Relaxed crystal structures

Tm2AlSi2 (Immm), relaxed in PBE:
{"group": "Immm", "cell": {"a": 4.04, "b": 5.69, "c": 8.548}, "sites": [["Tm", "4i", 0, 0, 0.2892], ["Al", "2b", 0, 0.5, 0.5], ["Si", "4g", 0, 0.2893, 0]]}

Ni3AlSi (Pnma), relaxed in PBE:
{"group": "Pnma", "cell": {"a": 6.492, "b": 4.969, "c": 7.646}, "sites": [["Ni", "8d", 0.2567, 0.0031, 0.1097], ["Ni", "4c", 0.9122, 0.25, 0.1342], ["Si", "4c", 0.5659, 0.25, 0.0998], ["Al", "4c", 0.5878, 0.25, 0.6488]]}

Ni5Al3Si2 (R-3m), relaxed in PBE:
{"group": "R-3m", "cell": {"a": 4.035, "c": 24.77}, "sites": [["Al", "3a", 0, 0, 0], ["Al", "6c", 0, 0, 0.1995], ["Si", "6c", 0, 0, 0.4004], ["Ni", "6c", 0, 0, 0.0977], ["Ni", "6c", 0, 0, 0.2997], ["Ni", "3b", 0, 0, 0.5]]}

Ni5Al3Si2 (P4/mmm), relaxed in PBE:
{"group": "P4/mmm", "cell": {"a": 2.857, "c": 14.385}, "sites": [["Al", "1a", 0, 0, 0], ["Si", "2g", 0, 0, 0.1992], ["Al", "2g", 0, 0, 0.3989], ["Ni", "2h", 0.5, 0.5, 0.1085], ["Ni", "2h", 0.5, 0.5, 0.2897], ["Ni", "1d", 0.5, 0.5, 0.5]]}

Ni5Al3Si2 (I4/m), relaxed in PBE:
{"group": "I4/m", "cell": {"a": 9.034, "c": 5.715}, "sites": [["Al", "2a", 0, 0, 0], ["Al", "2b", 0, 0, 0.5], ["Al", "8h", 0.295, 0.0943, 0], ["Si", "8h", 0.1993, 0.401, 0], ["Ni", "16i", 0.1045, 0.2058, 0.2598], ["Ni", "4d", 0, 0.5, 0.25]]}

Ni5AlSi2 (Pbam), relaxed in PBE:
{"group": "Pbam", "cell": {"a": 4.97, "b": 9.92, "c": 3.643}, "sites": [["Al", "2a", 0, 0, 0], ["Si", "4h", 0.3057, 0.14, 0.5], ["Ni", "2c", 0, 0.5, 0], ["Ni", "4g", 0.0515, 0.2424, 0], ["Ni", "4h", 0.282, 0.3855, 0.5]]}

Ni5Si3 (Pbam), relaxed in PBE:
{"group": "Pbam", "cell": {"a": 4.935, "b": 9.621, "c": 3.729}, "sites": [["Si", "2a", 0, 0, 0], ["Si", "4h", 0.3476, 0.1458, 0.5], ["Ni", "2c", 0, 0.5, 0], ["Ni", "4g", 0.1027, 0.2347, 0], ["Ni", "4h", 0.3201, 0.3973, 0.5]]}

Ni2AlSi (Pmc21), relaxed in PBE:
{"group": "Pmc2_1", "cell": {"a": 3.101, "b": 5.923, "c": 5.515}, "sites": [["Al", "2a", 0, 0.3217, 0.178], ["Ni", "2a", 0, 0.9427, 0.0021], ["Si", "2b", 0.5, 0.1847, 0.8079], ["Ni", "2b", 0.5, 0.5677, 0.9899]]}
